Relaxed surfaces of Ca2OF3 (Cmmm)

Miller indices refer to the conventional cell with roughly a = 8.1 Å, b = 7.5 Å, c = 5.3 Å. A slab's termination, or an adsorbate's site, needn't be the most stable one. Unless it was free, the lattice is the bulk crystal's, which may come from another functional.

A (201) slab (32 Ca, 48 F and 16 O atoms), relaxed in r2SCAN+rVV10 with the first 40 atoms held:
96
Lattice="7.5845 0 0 0.0586 13.1028 0 0 0 27.828" pbc="T T F"
Ca 0.587 4.693 11.741
Ca 4.408 11.245 11.741
Ca 6.177 1.404 11.84
Ca 4.326 4.628 11.84
Ca 2.414 7.956 11.84
Ca 0.563 11.18 11.84
Ca 2.332 1.339 11.939
Ca 6.153 7.891 11.939
F 0.411 0.236 12.629
F 4.232 6.787 12.629
F 4.251 0.264 12.673
F 2.37 3.539 12.673
F 0.488 6.815 12.673
F 6.192 10.091 12.673
O 6.484 3.725 12.967
O 2.721 10.276 12.967
O 7.519 4.319 13.914
O 3.757 10.87 13.914
F 5.931 1.228 14.209
F 4.049 4.504 14.209
F 2.168 7.78 14.209
F 0.286 11.055 14.209
F 2.187 1.256 14.253
F 6.008 7.808 14.253
Ca 0.266 0.153 14.943
Ca 4.088 6.704 14.943
Ca 4.005 0.088 15.042
Ca 2.094 3.415 15.042
Ca 0.242 6.639 15.042
Ca 5.915 9.967 15.042
Ca 5.833 3.35 15.141
Ca 2.07 9.902 15.141
F 3.912 2.247 15.831
F 0.149 8.798 15.831
F 0.168 2.275 15.875
F 5.871 5.55 15.875
F 3.989 8.826 15.875
F 2.108 12.102 15.875
O 2.401 5.735 16.169
O 6.222 12.287 16.169
F 0.831 6.999 7.577
F 4.566 0.342 7.712
F 2.748 10.255 7.739
F 6.434 10.106 7.808
F 2.921 3.907 7.891
F 6.321 3.923 8.014
O 0.891 0.529 8.069
F 4.696 6.921 8.193
Ca 4.624 2.47 8.388
Ca 0.842 9.238 8.493
Ca 2.591 5.989 8.583
Ca 6.637 12.506 8.62
Ca 6.69 6.045 8.667
Ca 4.537 9.232 8.686
Ca 2.677 12.453 8.652
Ca 0.802 2.544 8.763
F 0.805 4.83 9.424
F 2.605 8.08 9.39
F 6.324 1.518 9.495
F 0.758 11.229 9.473
F 4.563 11.311 9.457
O 3.104 1.859 9.899
O 7.164 8.046 9.941
O 4.119 2.658 10.678
F 6.055 5.618 10.801
F 2.637 5.787 10.88
O 0.424 8.89 10.851
F 0.523 2.5 11.038
F 4.398 8.994 10.96
F 2.468 12.332 11.006
F 6.345 12.356 11.009
O 3.384 6.311 17.045
O 7.275 12.733 17.056
F 1.955 3.31 17.403
F 5.729 3.317 17.411
F 0.147 6.505 17.363
F 1.916 9.752 17.408
F 5.742 9.958 17.365
F 3.711 0.074 17.53
Ca 3.886 2.275 18.236
Ca 5.715 5.519 18.225
Ca 3.816 8.696 18.231
Ca 1.889 11.814 18.176
Ca 7.548 2.294 18.267
Ca 7.512 8.664 18.267
Ca 1.863 5.439 18.504
Ca 5.661 11.977 18.476
O 5.605 7.598 18.835
F 5.708 1.145 19.058
F 3.848 4.395 19.109
F 7.529 4.384 19.127
F 1.912 7.629 19.141
F 3.752 10.869 19.079
F 7.61 10.868 19.14
O 1.257 0.649 19.262
O 1.926 1.765 19.572

A (201) slab (32 Ca, 48 F and 16 O atoms), relaxed in r2SCAN+rVV10 with the first 40 atoms held:
96
Lattice="7.5845 0 0 0.0586 13.1028 0 0 0 27.828" pbc="T T F"
Ca 0.587 4.693 11.741
Ca 4.408 11.245 11.741
Ca 6.177 1.404 11.84
Ca 4.326 4.628 11.84
Ca 2.414 7.956 11.84
Ca 0.563 11.18 11.84
Ca 2.332 1.339 11.939
Ca 6.153 7.891 11.939
F 0.411 0.236 12.629
F 4.232 6.787 12.629
F 4.251 0.264 12.673
F 2.37 3.539 12.673
F 0.488 6.815 12.673
F 6.192 10.091 12.673
O 6.484 3.725 12.967
O 2.721 10.276 12.967
O 7.519 4.319 13.914
O 3.757 10.87 13.914
F 5.931 1.228 14.209
F 4.049 4.504 14.209
F 2.168 7.78 14.209
F 0.286 11.055 14.209
F 2.187 1.256 14.253
F 6.008 7.808 14.253
Ca 0.266 0.153 14.943
Ca 4.088 6.704 14.943
Ca 4.005 0.088 15.042
Ca 2.094 3.415 15.042
Ca 0.242 6.639 15.042
Ca 5.915 9.967 15.042
Ca 5.833 3.35 15.141
Ca 2.07 9.902 15.141
F 3.912 2.247 15.831
F 0.149 8.798 15.831
F 0.168 2.275 15.875
F 5.871 5.55 15.875
F 3.989 8.826 15.875
F 2.108 12.102 15.875
O 2.401 5.735 16.169
O 6.222 12.287 16.169
F 0.83 7.001 7.577
F 4.566 0.345 7.712
F 2.747 10.259 7.737
F 6.432 10.109 7.805
F 2.92 3.909 7.892
F 6.325 3.922 8.012
O 0.892 0.532 8.068
F 4.696 6.926 8.19
Ca 4.625 2.472 8.388
Ca 0.841 9.241 8.491
Ca 2.591 5.992 8.582
Ca 6.637 12.507 8.621
Ca 6.689 6.047 8.666
Ca 4.535 9.236 8.685
Ca 2.678 12.455 8.652
Ca 0.803 2.547 8.763
F 0.804 4.834 9.424
F 2.604 8.083 9.388
F 6.325 1.52 9.494
F 0.759 11.232 9.473
F 4.563 11.314 9.457
O 3.103 1.861 9.898
O 7.158 8.05 9.938
O 4.12 2.658 10.677
F 6.054 5.618 10.799
O 0.422 8.89 10.847
F 2.639 5.788 10.878
F 0.524 2.501 11.037
F 4.398 8.994 10.959
F 2.468 12.333 11.005
F 6.346 12.357 11.008
O 3.386 6.308 17.046
O 7.239 12.816 17.061
F 1.953 3.297 17.404
F 5.724 3.31 17.411
F 0.146 6.503 17.362
F 1.918 9.754 17.407
F 5.74 9.955 17.368
F 3.722 0.071 17.526
Ca 3.881 2.272 18.245
Ca 5.714 5.513 18.225
Ca 3.815 8.691 18.232
Ca 1.898 11.816 18.178
Ca 7.543 2.276 18.254
Ca 7.511 8.66 18.264
Ca 1.86 5.431 18.501
Ca 5.659 11.979 18.475
O 5.604 7.593 18.835
F 5.702 1.148 19.084
F 3.846 4.393 19.109
F 7.528 4.371 19.115
F 1.909 7.627 19.137
F 3.753 10.868 19.083
F 7.612 10.877 19.119
O 1.313 0.666 19.242
O 1.932 1.785 19.632

A (021) slab (16 Ca, 24 F and 8 O atoms), relaxed in r2SCAN+rVV10 with the first 24 atoms held:
48
Lattice="7.5845 0 0 3.1804 6.8855 0 0 0 25.7054" pbc="T T F"
F 4.894 0.705 10.599
F 2.692 4.147 10.599
F 6.532 4.178 10.557
O 0.779 0.499 10.879
Ca 2.938 1.879 11.305
Ca 6.677 1.996 11.329
Ca 4.612 5.225 11.329
Ca 8.35 5.341 11.353
O 10.509 6.722 11.78
F 4.756 3.042 12.102
F 8.597 3.073 12.06
F 6.395 6.516 12.06
F 3.031 1.939 13.603
F 6.775 1.908 13.645
F 4.573 5.351 13.645
O 8.043 5.145 13.926
Ca 8.695 2.986 14.376
Ca 4.85 3.102 14.4
Ca 10.202 6.526 14.352
Ca 6.357 6.642 14.376
O 7.008 4.483 14.826
F 1.255 0.803 15.149
F 5.096 0.834 15.107
F 2.894 4.277 15.107
F 8.349 3.114 7.41
F 6.328 6.273 7.41
F 10.065 6.438 7.463
O 3.94 2.52 7.941
Ca 4.901 0.537 8.311
Ca 1.078 0.69 8.268
Ca 6.459 4.131 8.28
Ca 2.543 4.224 8.311
O 2.97 1.899 8.915
F 6.695 1.899 8.963
F 4.531 5.282 8.963
F 8.264 5.286 9.099
F 10.289 6.581 16.607
F 8.677 3.083 16.742
F 6.437 6.585 16.742
O 4.818 3.082 16.79
Ca 5.245 0.757 17.394
Ca 1.329 0.85 17.425
Ca 6.71 4.292 17.438
Ca 2.887 4.444 17.394
O 3.848 2.461 17.765
F 8.488 5.429 18.242
F 7.024 1.867 18.296
F 4.64 5.594 18.296

A (201) slab (16 Ca, 24 F and 8 O atoms), relaxed in r2SCAN+rVV10 with the first 20 atoms held:
48
Lattice="7.5845 0 0 -3.8216 6.5514 0 0 0 27.5333" pbc="T T F"
Ca 3.818 2.164 11.446
Ca 0.079 2.099 11.545
Ca 1.99 5.426 11.545
Ca -1.749 5.361 11.644
F 0.172 4.258 12.334
F 2.034 1.01 12.378
F 3.916 4.286 12.378
O 5.504 1.195 12.673
O 4.469 1.789 13.619
F 0.355 1.974 13.914
F 2.236 5.25 13.914
F -1.604 5.278 13.958
Ca 0.317 4.175 14.648
Ca 2.31 0.885 14.747
Ca 4.162 4.11 14.747
Ca 6.156 0.821 14.846
F -3.329 6.269 15.536
F -1.467 3.021 15.58
F 0.415 6.296 15.58
O 2.003 3.206 15.875
F 1.953 1.119 7.44
F 3.78 4.301 7.44
F 5.637 1.118 7.62
Ca 2.038 3.186 8.34
Ca -3.78 6.528 8.417
Ca 3.722 0.078 8.499
Ca 5.571 3.297 8.499
F 0.03 2.471 8.854
F 1.644 5.28 8.854
F 3.784 2.183 9.209
O -1.862 5.426 9.195
O 7.527 0.033 10.666
F 1.939 3.242 10.679
F -1.805 3.132 10.768
F 0.149 6.532 10.768
O 0.986 3.79 16.789
F 6.306 0.735 17.106
F 2.482 0.679 17.21
F 4.427 4.065 17.21
Ca -1.254 2.837 17.866
Ca 0.681 6.206 17.866
Ca -3.272 6.236 17.96
Ca 2.559 2.886 18.158
F 4.492 1.776 18.736
F 0.573 1.834 18.802
F 2.467 5.133 18.802
O -0.804 4.818 18.968
O -1.81 5.396 19.624

A (111) slab (12 Ca, 18 F and 6 O atoms), relaxed in r2SCAN+rVV10 with the first 12 atoms held:
36
Lattice="5.5652 0 0 0.4369 7.5719 0 0 0 24.576" pbc="T T F"
Ca 1.157 0.521 11.286
Ca 1.262 4.26 11.329
F 2.783 6.101 11.306
F 2.564 2.364 11.358
F 5.347 2.387 11.382
O 5.565 6.495 11.73
O 5.565 7.532 12.846
Ca 3.866 2.195 13.247
F 2.564 4.092 13.218
F 5.347 4.069 13.194
F 2.346 0.354 13.27
Ca 3.972 5.934 13.29
F 2.159 2.432 7.195
F 2.907 6.279 7.428
F 5.803 6.419 7.385
Ca 1.227 0.505 7.621
Ca 1.492 4.513 7.633
O 4.996 3.797 8.082
F 5.365 0.643 9.305
Ca 4.277 6.179 9.27
F 2.594 0.582 9.377
O 5.557 4.285 9.384
F 2.718 4.342 9.482
Ca 3.992 2.464 9.567
Ca 1.136 3.992 15.009
F 2.411 2.113 15.094
O 5.137 2.17 15.192
F 2.534 5.874 15.199
Ca 0.852 0.276 15.306
F 5.329 5.812 15.272
O 5.697 2.658 16.494
Ca 3.636 1.942 16.943
Ca 3.901 5.951 16.955
F 2.221 0.176 17.148
F 4.891 0.036 17.191
F 2.969 4.023 17.381
